Relaxed structures from a DFT study of an extra O atom in amorphous W2C

They can include metastable forms, forms that only their symmetry keeps from distorting, and reference structures, such as a clean host or a free molecule. Many lattices were held, and may come from another functional. Learned potentials proposed many of the starting structures, and made any amorphous part.

A cell of the glass with one added O atom (36 C, 1 O and 72 W atoms), relaxed in r2SCAN:
109
Lattice="11.0509 -0.2084 0.0398 -0.2085 11.1746 -0.0009 0.0384 0.0001 11.1869" pbc="T T T"
W 0.299 5.311 0.101
W 4.955 9.191 0.271
C 1.164 1.151 0.373
C 9.718 3.848 0.386
W 0.158 10.315 0.413
C 5.7 7.262 0.502
W 6.262 5.319 0.558
W 6.269 0.725 0.83
W 7.529 8.116 0.818
W 3.04 0.217 0.968
W 10.593 2.1 1.057
W 4.578 3.015 1.095
W 7.908 2.944 1.24
W 2.969 5.622 1.263
C 3.358 7.714 1.27
W 8.858 -0.152 1.513
W 1.192 7.911 1.454
W 8.768 5.535 1.716
C 10.646 6.45 1.823
C 4.733 10.594 1.823
C 1.614 10.012 2.017
C 4.857 4.896 2.088
W 2.05 2.378 2.156
C 6.17 2.338 2.342
W 9.508 8.336 2.397
W 5.069 6.968 2.513
W 0.869 4.969 2.695
W 3.445 9.231 2.753
W 6.42 9.781 2.816
C 0.054 3.023 2.959
C 9.922 10.232 3.003
W 4.7 1.011 3.129
W 6.613 4.481 3.231
W 7.509 1.453 3.621
W 3.676 4.268 3.694
W 2.156 0.427 3.831
W 10.52 0.905 3.781
C 8.443 5.461 3.767
W 7.394 7.322 3.823
W 0.559 9.416 3.82
W 9.308 3.512 4.006
W 10.467 6.378 4.14
W 2.419 6.782 4.073
W 8.537 10.069 4.595
W 1.242 3.059 4.754
C 6.67 9.114 4.8
C 5.865 1.512 4.918
C 0.986 5.224 4.934
W 4.676 8.476 4.901
C 0.858 7.835 5.117
W 3.897 2.135 5.399
W 5.293 5.964 5.51
C 9.827 0.328 5.669
W 6.472 3.317 5.748
C 2.075 1.192 5.793
C 4.515 4.06 5.838
W 8.219 5.589 5.836
W 5.82 10.839 5.826
C 3.391 6.952 5.892
C 8.825 3.583 5.971
W 2.641 4.904 6.191
C 4.021 9.857 6.292
W 0.445 10.952 6.302
W 10.296 7.838 6.403
W 10.227 2.12 6.51
W 2.243 8.74 6.507
O 8.769 9.192 6.48
W 7.118 7.951 6.561
W 10.75 4.851 6.727
W 3.449 0.364 7.269
W 8.732 -0.112 7.413
W 1.576 2.49 7.481
C 5.519 7.383 7.574
C 0.402 9.318 7.576
C 6.659 10.088 7.789
C 6.275 3.138 7.894
W 6.326 1.047 8.043
W 4.223 3.241 7.998
W 8.322 3.429 7.95
W 6.249 5.328 8.032
W 3.619 6.761 8.016
C 9.508 1.639 8.418
W 8.888 6.571 8.412
W 4.74 9.393 8.381
W 0.637 7.386 8.571
W 1.718 5.011 8.718
C 2.23 1.043 8.929
C 10.626 5.351 8.916
W 1.742 10.075 9.068
W 9.953 9.325 9.158
W 10.588 3.266 9.38
W 0.148 0.948 9.495
W 6.248 7.357 9.624
W 4.242 0.769 9.826
C 8.264 8.153 9.913
W 7.31 10.133 9.908
C 6.406 0.904 10.032
W 6.327 3.103 10.034
W 4.224 5.065 10.009
W 8.525 1.441 10.233
C 4.252 2.886 10.165
W 8.506 4.856 10.243
W 2.923 7.766 10.341
C 3.459 9.854 10.252
W 2.206 2.655 10.426
C 0.883 8.482 10.544
C 9.363 10.79 10.624
C 2.267 4.855 10.697
W 9.999 7.355 11.005

A cell of the glass after its guest was taken out (36 C and 72 W atoms), relaxed in r2SCAN:
108
Lattice="11.0509 -0.2084 0.0398 -0.2085 11.1746 -0.0009 0.0384 0.0001 11.1869" pbc="T T T"
W 0.281 5.308 0.105
W 4.969 9.184 0.315
C 1.163 1.133 0.351
C 9.721 3.827 0.401
W 0.148 10.307 0.395
C 5.644 7.227 0.455
W 6.26 5.299 0.558
W 6.267 0.714 0.824
W 7.536 8.041 0.806
W 3.043 0.214 0.974
W 10.58 2.04 1.067
W 4.577 3.016 1.093
W 7.905 2.944 1.226
W 2.94 5.628 1.27
C 3.333 7.721 1.275
W 1.18 7.921 1.441
W 8.653 11.001 1.494
W 8.774 5.541 1.732
C 10.638 6.464 1.82
C 4.736 10.589 1.847
C 1.609 10.019 2.005
C 4.853 4.908 2.097
W 2.039 2.363 2.165
C 6.147 2.336 2.338
W 9.473 8.336 2.401
W 5.084 6.986 2.477
W 0.846 4.983 2.706
W 3.436 9.227 2.775
W 6.398 9.773 2.862
C 0.048 3.019 2.956
C 9.906 10.217 3.017
W 4.693 1.006 3.149
W 6.623 4.5 3.226
W 7.505 1.464 3.574
W 3.629 4.273 3.661
W 10.523 0.881 3.789
C 8.446 5.452 3.784
W 0.549 9.419 3.808
W 2.15 0.42 3.863
W 7.37 7.314 3.925
W 9.305 3.507 4.004
W 2.386 6.81 4.093
W 10.449 6.407 4.15
W 8.65 9.954 4.712
W 1.249 3.064 4.753
C 5.899 1.533 4.907
C 0.963 5.232 4.934
W 4.706 8.45 4.898
C 6.71 9.112 4.878
C 0.816 7.852 5.129
W 3.915 2.131 5.415
C 9.752 0.345 5.654
C 4.541 4.083 5.725
W 5.381 5.989 5.675
C 2.042 1.19 5.804
W 6.495 3.321 5.771
W 5.8 10.856 5.786
W 8.254 5.581 5.863
C 3.404 6.959 5.879
C 8.832 3.571 5.977
W 2.649 4.916 6.168
W 10.146 7.966 6.336
C 4.032 9.841 6.277
W 0.377 10.923 6.347
W 10.226 2.098 6.536
W 2.27 8.739 6.462
W 10.763 4.823 6.732
W 7.282 8.247 6.732
W 3.44 0.349 7.254
W 8.559 10.957 7.414
W 1.578 2.49 7.466
C 5.585 7.391 7.505
C 0.445 9.248 7.545
C 6.685 10.093 7.783
C 6.285 3.131 7.896
W 4.232 3.392 7.943
W 6.325 1.05 8.023
W 8.334 3.449 7.972
W 3.694 6.731 8.009
W 6.335 5.341 8.093
C 9.451 1.625 8.394
W 8.957 6.585 8.362
W 4.757 9.392 8.351
W 0.657 7.394 8.575
W 1.717 5.02 8.714
C 2.222 1.037 8.925
C 10.618 5.349 8.915
W 9.878 9.318 9.02
W 1.719 10.064 9.061
W 0.115 0.921 9.446
W 10.605 3.25 9.38
W 6.254 7.404 9.614
W 4.218 0.766 9.815
C 8.254 8.154 9.922
C 6.386 0.897 10.018
W 6.313 3.083 10.032
W 4.2 5.051 10.047
W 7.28 10.147 9.951
C 4.234 2.889 10.135
W 8.524 1.46 10.239
C 3.48 9.854 10.236
W 8.523 4.852 10.25
W 2.954 7.782 10.319
W 2.191 2.643 10.427
C 0.907 8.457 10.527
C 9.343 10.751 10.585
C 2.244 4.85 10.706
W 10.002 7.358 10.985

A cell of the glass with one added O atom (36 C, 1 O and 72 W atoms), relaxed in r2SCAN:
109
Lattice="11.3726 0.0574 -0.1 0.0563 11.128 -0.2936 -0.1021 -0.2895 10.8231" pbc="T T T"
C 6.951 8.104 -0.199
W 9.042 8.693 -0.191
W 0.987 3.034 -0.088
W 11.13 6.934 -0.1
C 9.872 10.546 -0.093
C 1.599 11 -0.1
C 0.54 4.991 0
W 5.605 1.906 0.131
W 2.692 5.61 0.124
O 10.21 3.069 0.248
W 8.076 3.248 0.22
W 6.282 10.063 0.34
W 3.341 9.762 0.488
W 5.45 4.751 0.57
W 0.298 9.621 0.635
C 3.422 7.569 0.828
C 9.04 6.74 0.899
W 10.322 1.161 1.048
W 3.302 3.134 1.188
W 9.956 4.905 1.188
C 6.59 3.24 1.595
W 7.334 7.815 1.897
C 4.808 9.992 1.899
W 1.635 0.841 2.016
C 1.267 2.866 2.048
W 1.691 7.702 2.009
W 9.004 10.266 2.004
W 7.252 1.275 2.213
W 1.008 4.927 2.193
W 7.531 5.175 2.249
C 5.656 6.423 2.188
W 4.269 0.844 2.548
W 10.181 7.726 2.455
W 3.732 5.557 2.74
C 9.321 1.434 2.795
W 4.427 8.143 2.773
W 6.458 10.173 3.149
W 5.408 3.303 3.319
W 0.327 10.134 3.292
C 2.512 10.757 3.428
W 11.198 2.474 3.584
C 8.377 6.623 3.704
C 0.586 7.982 3.729
W 2.628 3.248 3.793
W 10.072 5.294 3.784
W 8.575 3.113 3.912
C 6.906 4.465 4.036
C 0.614 4.301 4.345
W 8.306 8.647 4.321
C 4.149 1.739 4.415
W 6.19 6.446 4.385
C 3.733 7.016 4.518
W 1.619 6.206 4.565
W 2.39 8.85 4.636
W 9.065 0.244 4.72
W 4.272 10.681 4.775
C 11.056 0.807 4.882
W 6.284 1.264 4.963
W 1.751 0.97 5.113
W 10.777 8.06 5.335
C 8.215 1.975 5.555
W 3.983 5.092 5.694
C 6.831 7.948 5.727
C 9.167 4.444 5.753
C 9.36 9.805 5.8
W 6.826 3.83 5.955
W 8.515 6.445 5.997
W 10.204 2.532 6.207
W 1.552 3.621 6.163
W 4.655 8.054 6.194
W 6.784 10.016 6.165
W 0.133 10.471 6.183
W 11.106 5.443 6.308
W 4.014 2.41 6.399
C 2.036 5.665 6.724
C 4.825 10.109 6.841
W 2.839 10.817 7.007
C 5.967 2.217 7.088
W 1.623 7.77 7.118
C 11.178 8.826 7.405
W 7.846 1.438 7.471
W 6.23 5.888 7.507
C 4.563 4.401 7.688
C 11.063 3.588 7.797
W 9.006 4.43 7.944
W 9.518 10.156 7.915
W 1.205 1.822 8.14
C 8.206 6.488 8.146
C 7.386 10.6 8.07
C 11.075 0.351 8.243
C 3.331 1.531 8.248
W 3.511 6.195 8.19
W 10.154 7.287 8.276
C 5.237 7.533 8.262
W 5.322 0.687 8.448
W 7.242 8.393 8.6
W 0.999 5.008 8.763
W 4.138 9.205 8.769
W 1.094 9.951 8.794
W 6.31 3.555 8.857
C 8.213 2.797 8.988
W 10.02 1.821 9.177
W 3.591 3.38 9.241
W 1.927 7.618 9.884
W 7.624 5.811 10.145
C 4.694 10.794 10.063
W 2.893 0.759 10.22
W 7.954 0.068 10.29
W 4.911 7.074 10.381

A cell of the glass after its guest was taken out (36 C and 72 W atoms), relaxed in r2SCAN:
108
Lattice="11.3726 0.0574 -0.1 0.0563 11.128 -0.2936 -0.1021 -0.2895 10.8231" pbc="T T T"
C 7.005 8.062 -0.216
W 9.086 8.721 -0.192
W 11.14 6.871 -0.051
C 9.86 10.671 -0.12
C 1.567 11.064 -0.084
W 0.916 2.953 -0.027
C 0.458 4.894 -0.005
W 5.599 1.896 0.132
W 2.671 5.579 0.108
W 8.07 3.188 0.181
W 6.247 9.967 0.353
W 3.315 9.767 0.492
W 5.447 4.731 0.568
W 0.252 9.702 0.656
C 3.397 7.543 0.845
C 9.09 6.628 0.896
W 10.088 1.451 0.978
W 9.996 4.586 1.097
W 3.333 3.144 1.2
C 6.575 3.245 1.609
W 7.394 7.789 1.871
C 4.766 10.028 1.924
W 1.646 7.731 1.984
W 9.002 10.265 1.995
W 1.64 0.824 2.059
C 1.394 2.865 2.092
C 5.671 6.394 2.132
W 7.205 1.26 2.223
W 1.008 4.903 2.195
W 7.591 5.155 2.209
W 10.191 7.647 2.437
W 4.265 0.882 2.557
W 3.703 5.573 2.719
W 4.439 8.137 2.732
C 9.263 1.335 2.838
W 6.444 10.154 3.144
W 0.295 10.137 3.332
W 11.158 2.486 3.382
W 5.41 3.337 3.351
C 2.454 10.795 3.472
C 8.44 6.613 3.677
C 0.589 7.988 3.741
W 10.108 5.247 3.792
W 8.563 3.082 3.861
W 2.618 3.264 3.872
C 6.942 4.476 4.006
W 6.199 6.439 4.322
W 8.332 8.639 4.303
C 4.173 1.761 4.431
C 0.633 4.255 4.406
C 3.73 7.053 4.497
W 1.635 6.206 4.575
W 2.401 8.87 4.635
W 9.033 0.23 4.751
C 11.041 0.847 4.82
W 4.27 10.71 4.791
W 6.297 1.284 4.981
W 1.699 1.023 5.176
W 10.783 8.088 5.35
C 8.272 1.993 5.578
C 9.165 4.45 5.736
W 4.016 5.144 5.67
C 6.831 7.928 5.676
W 6.89 3.834 5.923
C 9.339 9.799 5.85
W 8.539 6.452 5.968
W 10.324 2.526 6.08
W 4.678 8.052 6.194
W 6.801 10.003 6.156
W 0.063 10.527 6.22
W 1.645 3.677 6.343
W 11.114 5.445 6.293
W 4.042 2.411 6.426
C 2.065 5.749 6.712
C 4.834 10.101 6.848
W 2.828 10.77 7.01
C 6.01 2.211 7.075
W 1.621 7.819 7.134
C 11.171 8.851 7.426
W 7.866 1.426 7.467
W 6.232 5.891 7.47
C 4.546 4.411 7.65
C 11.055 3.548 7.787
W 9.046 4.436 7.911
W 9.51 10.146 7.995
C 8.212 6.492 8.119
C 7.369 10.608 8.081
C 3.338 1.49 8.245
W 1.208 1.773 8.173
W 3.516 6.208 8.201
C 11.022 0.376 8.326
W 10.165 7.284 8.31
C 5.246 7.519 8.28
W 5.321 0.666 8.445
W 7.24 8.375 8.601
W 6.286 3.57 8.805
W 1.011 5.031 8.767
W 4.148 9.196 8.79
W 1.083 9.96 8.822
C 8.188 2.837 8.969
W 10.066 2.027 9.135
W 3.519 3.394 9.196
W 1.9 7.614 9.901
W 7.702 5.824 10.136
C 4.701 10.78 10.06
W 2.905 0.773 10.238
W 7.848 0.009 10.332
W 4.914 7.077 10.415

A cell of the glass after its guest was taken out (36 C and 72 W atoms), relaxed in r2SCAN:
108
Lattice="11.3726 0.0574 -0.1 0.0563 11.128 -0.2936 -0.1021 -0.2895 10.8231" pbc="T T T"
C 7.014 8.05 -0.228
W 9.087 8.699 -0.182
C 9.882 10.665 -0.21
W 11.154 6.884 -0.054
C 1.596 11.038 -0.061
W 0.961 2.968 -0.033
C 0.469 4.908 -0.005
W 5.583 1.896 0.139
W 2.683 5.584 0.122
W 8.055 3.187 0.213
W 6.266 9.958 0.358
W 3.339 9.762 0.523
W 5.442 4.727 0.557
W 0.244 9.707 0.673
C 9.092 6.616 0.895
C 3.401 7.547 0.856
W 10.132 1.426 0.972
W 9.999 4.598 1.091
W 3.337 3.129 1.21
C 6.543 3.239 1.625
W 7.378 7.765 1.879
C 4.788 10.02 1.934
W 1.65 7.731 1.986
W 9.015 10.261 1.979
W 1.659 0.832 2.055
C 1.379 2.865 2.104
W 7.227 1.275 2.23
W 1.011 4.9 2.192
W 7.586 5.131 2.223
C 5.674 6.379 2.15
W 10.185 7.643 2.439
W 4.279 0.873 2.575
W 3.708 5.57 2.714
C 9.284 1.372 2.807
W 4.453 8.126 2.759
W 6.461 10.164 3.137
W 0.317 10.105 3.331
W 11.175 2.488 3.427
W 5.403 3.327 3.376
C 2.474 10.756 3.445
C 8.436 6.605 3.679
C 0.583 7.967 3.748
W 10.103 5.241 3.807
W 8.594 3.068 3.925
W 2.618 3.26 3.887
C 6.957 4.451 4.017
W 6.203 6.429 4.343
W 8.318 8.626 4.301
C 0.631 4.256 4.419
C 4.165 1.742 4.459
C 3.714 7.039 4.5
W 1.628 6.202 4.569
W 2.404 8.858 4.633
W 9.03 0.193 4.678
C 11.073 0.806 4.761
W 4.281 10.703 4.796
W 6.325 1.268 5
W 1.744 0.995 5.145
W 10.78 8.099 5.361
C 8.308 1.937 5.618
C 9.144 4.446 5.723
W 4.014 5.133 5.676
C 6.819 7.933 5.681
C 9.328 9.819 5.82
W 6.913 3.833 5.942
W 8.534 6.453 5.966
W 10.373 2.387 6.163
W 4.669 8.06 6.191
W 6.823 10.011 6.155
W 0.032 10.564 6.228
W 11.115 5.439 6.289
W 4.07 2.424 6.436
W 1.637 3.64 6.362
C 2.05 5.735 6.715
C 4.844 10.117 6.848
W 2.817 10.719 7.023
C 6.038 2.194 7.086
W 1.591 7.815 7.122
C 11.164 8.893 7.428
W 7.894 1.437 7.525
W 6.235 5.904 7.473
C 4.547 4.422 7.655
C 10.517 0.821 7.767
C 11.092 3.634 7.759
W 9.03 4.42 7.875
W 1.166 1.761 8.13
C 8.214 6.469 8.119
W 9.524 10.096 8.113
C 7.383 10.621 8.09
C 3.31 1.469 8.224
W 3.517 6.216 8.194
W 10.139 7.303 8.286
C 5.252 7.536 8.271
W 5.303 0.676 8.451
W 7.29 8.389 8.584
W 6.265 3.552 8.815
W 1.039 5.06 8.776
W 4.161 9.204 8.805
W 1.082 9.893 8.879
C 8.188 2.872 9.007
W 10.104 2.173 9.231
W 3.492 3.378 9.195
W 1.906 7.64 9.895
W 7.688 5.811 10.137
C 4.71 10.782 10.072
W 2.89 0.754 10.21
W 7.845 0.015 10.355
W 4.912 7.08 10.411

A cell of the glass with one added O atom (36 C, 1 O and 72 W atoms), relaxed in r2SCAN:
109
Lattice="10.9938 0.3167 0.0401 0.3125 11.2104 0.1088 0.0412 0.1099 11.1467" pbc="T T T"
C 1.758 2.709 0.126
C 5.311 8.784 0.342
W 10.339 5.202 0.523
W 4.285 6.851 0.618
C 8.648 10.718 0.573
W 10.537 9.674 0.682
C 9.482 3.194 0.752
W 1.23 0.268 0.908
W 8.324 6.984 0.93
W 6.579 0.533 1.046
W 3.613 2.018 1.024
C 5.576 2.546 1.032
W 2.349 4.691 1.009
W 9.56 1.13 1.279
W 7.463 3.153 1.327
C 6.284 6.16 1.287
C 1.573 9.408 1.253
W 1.675 7.295 1.388
W 5.027 4.432 1.747
W 3.65 9.597 1.689
C 4.907 11.337 1.905
W 0.968 2.611 2.136
W 8.287 9.656 2.309
W 5.973 8.022 2.398
C 3.629 7.73 2.487
C 9.513 5.739 2.556
C 7.956 7.669 2.916
W 10.176 7.773 2.936
W 9.498 3.672 2.961
W 0.678 5.143 3.02
W 5.453 1.969 3.131
W 7.285 5.435 3.082
W 2.867 0.485 3.178
W 1.122 9.535 3.283
W 7.975 1.098 3.428
W 3.341 6.08 3.55
W 10.812 1.097 3.713
W 5.913 10.549 3.705
C 7.228 3.11 3.808
W 3.188 3.301 3.843
C 5.085 4.948 3.833
C 1.587 1.846 4.173
C 8.067 10.306 4.239
W 3.569 8.805 4.378
C 5.725 8.541 4.474
C 1.883 4.97 4.644
W 9.549 5.754 4.943
W 7.92 8.272 4.869
W 1.047 7.115 5.019
C 9.253 0.828 5.102
C 9.965 7.822 5.101
W 10.287 9.877 5.129
W 0.547 3.331 5.158
C 7.565 6.043 5.155
W 5.601 6.517 5.271
W 8.771 2.874 5.357
W 5.757 3.591 5.399
C 1.737 9.048 5.506
W 4.315 0.946 5.585
W 1.92 11.11 5.594
C 3.642 2.917 5.938
W 7.728 11.262 6.088
W 2.879 4.848 6.388
W 5.437 9.41 6.424
C 6.015 1.529 6.614
W 3.165 7.593 6.767
W 10.053 0.861 6.987
W 7.614 4.959 7.082
O 9.617 5.647 7.108
C 7.485 9.456 7.055
C 1.148 4.117 7.224
C 5.19 7.551 7.234
W 1.866 2.072 7.321
W 0.603 6.245 7.536
W 0.9 9.044 7.493
C 1.435 11.244 7.593
W 7.548 2.367 7.721
W 10.222 3.634 7.683
W 4.646 2.785 7.811
W 5.157 5.573 7.858
W 3.555 10.748 8.089
W 7.053 7.811 8.177
C 10.307 8.109 8.181
W 9.182 9.849 8.226
C 2.907 8.704 8.507
W 6.49 10.924 8.573
C 9.559 2.036 8.758
C 6.403 3.948 8.771
C 4.571 0.909 8.954
W 9.236 6.413 9.108
W 1.445 4.215 9.357
W 4.842 8.435 9.399
W 2.46 6.737 9.495
W 0.658 11.131 9.481
C 10.263 4.625 9.633
W 2.814 1.782 9.667
W 8.541 0.572 9.795
C 4.584 6.301 9.764
W 8.367 3.739 9.963
W 5.9 2.129 10.109
C 7.665 7.405 10.131
W 4.029 4.338 10.163
W 10.963 7.901 10.217
W 10.875 2.641 10.427
W 6.589 5.58 10.376
W 2.287 9.43 10.367
W 7.336 9.431 10.712
W 4.811 10.889 10.81
C 1.109 5.983 10.934

A cell of the glass after its guest was taken out (36 C and 72 W atoms), relaxed in r2SCAN:
108
Lattice="10.9938 0.3167 0.0401 0.3125 11.2104 0.1088 0.0412 0.1099 11.1467" pbc="T T T"
C 1.734 2.67 0.15
C 5.326 8.778 0.332
W 10.336 5.243 0.547
W 4.304 6.845 0.619
C 8.663 10.723 0.556
W 10.545 9.671 0.658
C 9.5 3.226 0.771
W 1.225 0.275 0.909
W 8.34 6.986 0.898
W 6.591 0.529 1.044
W 3.61 2.018 1.023
C 5.58 2.544 1.026
W 2.356 4.673 0.997
C 1.58 9.407 1.243
W 9.549 1.139 1.266
W 7.465 3.151 1.339
C 6.311 6.136 1.286
W 1.685 7.292 1.35
W 3.653 9.595 1.669
W 5.037 4.431 1.753
C 4.911 11.337 1.903
W 0.967 2.603 2.154
W 8.308 9.653 2.304
W 5.998 8.022 2.374
C 3.633 7.738 2.482
C 9.536 5.717 2.705
C 7.98 7.647 2.895
W 10.194 7.757 2.922
W 9.497 3.661 2.968
W 0.704 5.128 3.025
W 5.445 1.953 3.128
W 7.283 5.435 3.122
W 2.874 0.483 3.185
W 1.115 9.53 3.264
W 7.977 1.091 3.433
W 3.339 6.089 3.536
W 10.817 1.093 3.737
W 5.916 10.544 3.7
C 7.209 3.096 3.825
C 5.089 4.967 3.837
W 3.195 3.289 3.853
C 1.588 1.848 4.19
C 8.07 10.295 4.234
W 3.559 8.82 4.372
C 5.72 8.531 4.455
C 1.892 4.971 4.649
W 7.906 8.252 4.841
W 9.562 5.741 5.023
W 1.044 7.103 5.035
C 9.24 0.852 5.106
C 9.956 7.812 5.084
W 10.283 9.862 5.128
W 0.536 3.353 5.191
C 7.58 6.022 5.228
W 5.605 6.525 5.282
W 8.745 2.899 5.368
W 5.737 3.593 5.397
C 1.72 9.037 5.492
W 4.332 0.906 5.602
W 1.919 11.1 5.591
C 3.65 2.911 5.933
W 7.724 11.269 6.089
W 2.872 4.836 6.394
W 5.44 9.408 6.409
C 6.022 1.53 6.628
W 3.152 7.592 6.76
W 10.036 0.873 6.98
C 7.49 9.46 7.042
W 7.596 5.042 7.157
C 5.181 7.563 7.241
W 1.918 2.077 7.311
C 1.152 4.088 7.26
W 0.527 6.162 7.502
W 0.858 9.017 7.481
C 1.425 11.255 7.568
W 7.544 2.402 7.729
W 10.137 3.828 7.657
W 4.64 2.785 7.814
W 5.108 5.588 7.862
W 3.536 10.743 8.11
W 7.067 7.813 8.171
C 10.258 8.069 8.16
W 9.184 9.87 8.223
C 2.883 8.684 8.501
W 6.479 10.934 8.55
C 9.55 2.114 8.718
C 6.357 3.954 8.818
C 4.559 0.911 8.949
W 9.251 6.328 9.009
W 1.455 4.205 9.4
W 4.842 8.455 9.387
W 2.477 6.718 9.485
W 0.675 11.145 9.457
W 2.808 1.785 9.678
C 10.298 4.621 9.67
W 8.545 0.617 9.789
C 4.59 6.323 9.767
W 8.375 3.738 9.978
W 5.91 2.103 10.107
C 7.697 7.416 10.097
W 4.082 4.333 10.159
W 10.972 7.9 10.171
W 2.255 9.416 10.348
W 10.857 2.614 10.424
W 6.608 5.598 10.35
W 7.355 9.438 10.698
W 4.831 10.888 10.802
C 1.113 5.98 10.924
